Relaxed structures: Hf3C2N

Films of Hf3C2N with (10-10) faces were cut to different thicknesses. Each has the bulk's composition, and bare surfaces. Indices refer to the conventional cell of the ordered crystal (P-3m1). On the cubic axes of the simpler crystal in which C and N aren't told apart, (10-10) is of the type {211}. The in-plane lattice was held at the bulk's, and all atoms relaxed.

The (10-10) surface of Hf3C2N (P-3m1), 5.6 Å film, relaxed in r2SCAN:
12
Lattice="3.2573 0 0 0 7.9798 0 0 0 17.6731" pbc="T T F"
C 0 6.775 6.67
Hf 0 2.674 6.759
N 1.629 3.823 7.438
Hf 1.629 7.915 7.362
Hf 0 5.393 8.186
C 0 1.401 8.431
C 1.629 6.579 9.242
Hf 1.629 2.587 9.487
N 0 4.157 10.235
Hf 0 0.065 10.311
Hf 1.629 5.305 10.915
C 1.629 1.205 11.003

The (10-10) surface of Hf3C2N (P-3m1), 5.6 Å film, relaxed in PBEsol:
12
Lattice="3.2378 0 0 0 7.9235 0 0 0 17.6731" pbc="T T F"
C 0 6.716 6.668
Hf 0 2.657 6.761
Hf 1.619 7.87 7.384
N 1.619 3.808 7.45
Hf 0 5.336 8.207
C 0 1.371 8.427
C 1.619 6.552 9.246
Hf 1.619 2.588 9.466
N 0 4.116 10.223
Hf 0 0.053 10.289
Hf 1.619 5.266 10.912
C 1.619 1.207 11.005

The (10-10) surface of Hf3C2N (P-3m1), 8.4 Å film, relaxed in r2SCAN:
18
Lattice="3.2573 0 0 0 7.9798 0 0 0 20.4769" pbc="T T F"
Hf 0 2.696 6.695
C 0 6.734 6.665
Hf 1.629 7.917 7.33
N 1.629 3.859 7.478
Hf 0 5.399 8.226
C 0 1.427 8.363
C 1.629 6.655 9.265
Hf 1.629 2.637 9.401
Hf 0 0 10.238
N 0 3.99 10.238
Hf 1.629 5.342 11.076
C 1.629 1.325 11.212
C 0 6.552 12.114
Hf 0 2.581 12.251
N 1.629 4.12 12.999
Hf 1.629 0.063 13.147
C 0 1.246 13.812
Hf 0 5.283 13.782

The (10-10) surface of Hf3C2N (P-3m1), 8.4 Å film, relaxed in PBEsol:
18
Lattice="3.2378 0 0 0 7.9235 0 0 0 20.4769" pbc="T T F"
Hf 0 2.692 6.708
C 0 6.673 6.671
Hf 1.619 7.865 7.372
N 1.619 3.841 7.484
Hf 0 5.34 8.265
C 0 1.399 8.362
C 1.619 6.61 9.268
Hf 1.619 2.619 9.4
Hf 0 0 10.238
N 0 3.962 10.238
Hf 1.619 5.305 11.077
C 1.619 1.314 11.209
C 0 6.524 12.115
Hf 0 2.584 12.212
N 1.619 4.083 12.993
Hf 1.619 0.059 13.105
C 0 1.251 13.806
Hf 0 5.231 13.769

The (10-10) surface of Hf3C2N (P-3m1), 11.2 Å film, relaxed in r2SCAN:
24
Lattice="3.2573 0 0 0 7.9798 0 0 0 23.2808" pbc="T T F"
Hf 0 2.719 6.672
C 0 6.732 6.668
Hf 1.629 7.919 7.297
N 1.629 3.867 7.462
Hf 0 5.412 8.234
C 0 1.451 8.349
C 1.629 6.651 9.262
Hf 1.629 2.65 9.356
Hf 0 0.016 10.21
N 0 3.991 10.28
Hf 1.629 5.366 11.1
C 1.629 1.353 11.187
C 0 6.627 12.094
Hf 0 2.614 12.181
N 1.629 3.988 13.001
Hf 1.629 7.964 13.071
Hf 0 5.33 13.925
C 0 1.329 14.018
C 1.629 6.529 14.932
Hf 1.629 2.568 15.047
N 0 4.113 15.819
Hf 0 0.061 15.983
C 1.629 1.247 16.613
Hf 1.629 5.261 16.609

The (10-10) surface of Hf3C2N (P-3m1), 11.2 Å film, relaxed in PBEsol:
24
Lattice="3.2378 0 0 0 7.9235 0 0 0 23.2808" pbc="T T F"
Hf 0 2.705 6.697
C 0 6.664 6.688
Hf 1.619 7.855 7.358
N 1.619 3.846 7.477
Hf 0 5.342 8.283
C 0 1.416 8.354
C 1.619 6.605 9.276
Hf 1.619 2.629 9.371
Hf 0 0.007 10.226
N 0 3.962 10.276
Hf 1.619 5.321 11.115
C 1.619 1.341 11.188
C 0 6.583 12.093
Hf 0 2.602 12.166
N 1.619 3.961 13.004
Hf 1.619 7.916 13.055
Hf 0 5.295 13.91
C 0 1.318 14.005
C 1.619 6.508 14.927
Hf 1.619 2.581 14.997
N 0 4.078 15.804
Hf 0 0.068 15.923
C 1.619 1.26 16.593
Hf 1.619 5.218 16.584
